Relaxed structures: I41/amd LuPO4(100) on P42/mnm MgF2(110)

1 cell of LuPO4(100) on 2 of MgF2(110), with [001] along [001]; the film is strained by +2.4% and −3.3% in the plane and +0.0% along its normal. The learned potential PET-MAD placed the film on the substrate, for up to three pairs of terminations. DFT then relaxed up to 6 Å on each side of the interface, with the rest of the substrate held and the rest of the film rigid, and the same atoms of each slab alone.

The strained slab of I41/amd LuPO4(100) alone (12 Lu, 48 O and 12 P atoms), relaxed in r2SCAN+rVV10:
72
Lattice="6.0533 0 0 0 6.4861 0 0 0 33.6" pbc="T T F"
O 5.053 2.944 7.234
O 5.597 6.188 7.234
O 3.534 0.856 8.328
O 1.064 1.79 8.328
P 0.02 2.945 8.338
O 1.064 4.099 8.328
O 3.534 5.033 8.328
P 4.578 6.188 8.338
Lu 3.134 2.945 8.484
Lu 1.464 6.188 8.484
O 5.181 2.945 9.628
O 5.47 6.187 9.628
O 2.539 2.944 10.576
O 2.059 6.188 10.575
O 4.02 0.878 11.77
O 0.577 1.767 11.77
P 1.566 2.944 11.771
Lu 4.607 2.944 11.764
O 0.578 4.122 11.771
O 4.02 5.01 11.77
P 3.031 6.188 11.771
Lu 6.044 6.187 11.764
O 2.521 2.943 12.967
O 2.077 6.188 12.967
O 5.103 2.946 13.929
O 5.547 6.185 13.929
O 3.593 0.866 15.123
O 1.004 1.779 15.124
P 0.009 2.944 15.124
Lu 3.04 2.944 15.125
O 1.005 4.109 15.124
O 3.591 5.023 15.126
Lu 1.557 6.187 15.124
P 4.588 6.187 15.124
O 5.103 2.945 16.32
O 5.547 6.186 16.32
O 2.52 2.942 17.281
O 2.077 6.189 17.281
O 4.032 0.866 18.477
O 0.564 1.78 18.479
P 1.561 2.944 18.477
Lu 4.583 2.944 18.477
O 0.567 4.109 18.476
O 4.031 5.022 18.477
Lu 0.014 6.187 18.477
P 3.036 6.187 18.477
O 2.521 2.943 19.672
O 2.077 6.188 19.672
O 5.103 2.946 20.634
O 5.547 6.185 20.634
O 3.616 0.874 21.834
O 0.98 1.771 21.836
P 6.048 2.944 21.837
O 0.981 4.118 21.839
O 3.615 5.014 21.838
P 4.602 6.187 21.836
Lu 3.012 2.946 21.86
Lu 1.587 6.189 21.86
O 5.087 2.941 23.034
O 5.561 6.189 23.035
O 2.434 2.942 24.013
O 2.165 6.189 24.011
Lu 4.497 2.945 25.156
Lu 0.1 6.189 25.154
O 4.083 0.855 25.318
O 0.514 1.791 25.317
P 1.552 2.944 25.305
O 0.513 4.097 25.312
O 4.083 5.034 25.313
P 3.044 6.188 25.306
O 2.566 2.946 26.411
O 2.029 6.186 26.411
